Relaxed crystal structures

BiGaO3 (Pnma), relaxed in r2SCAN:
{"group": "Pnma", "cell": {"a": 5.574, "b": 7.742, "c": 5.408}, "sites": [["Bi", "4c", 0.0472, 0.25, 0.9929], ["Ga", "4b", 0, 0, 0.5], ["O", "4c", 0.4769, 0.25, 0.0863], ["O", "8d", 0.2962, 0.0417, 0.7005]]}

BiGaO3 (P21/m), relaxed in r2SCAN:
{"group": "P2_1/m", "cell": {"a": 3.684, "b": 3.667, "c": 9.848, "beta": 91.24}, "sites": [["Bi", "2e", 0.2703, 0.25, 0.1343], ["Ga", "2e", 0.2539, 0.25, 0.5817], ["O", "2e", 0.7498, 0.25, 0.0005], ["O", "2e", 0.7502, 0.25, 0.5004], ["O", "2e", 0.2689, 0.25, 0.7618]]}

BiGaO3 (Pmc21), relaxed in r2SCAN:
{"group": "Pmc2_1", "cell": {"a": 3.639, "b": 5.891, "c": 12.1}, "sites": [["Bi", "2a", 0, 0.6397, 0.04], ["Bi", "2a", 0, -0.0257, 0.2937], ["Ga", "2b", 0.5, 0.49, 0.2556], ["Ga", "2b", 0.5, 0.8814, 0.512], ["O", "2b", 0.5, 0.7592, 0.3551], ["O", "2b", 0.5, 0.2363, 0.3426], ["O", "2b", 0.5, 0.1519, 0.6013], ["O", "2b", 0.5, 0.6231, 0.5971], ["O", "2a", 0, 0.581, 0.2205], ["O", "2a", 0, 0.9604, 0.4743]]}
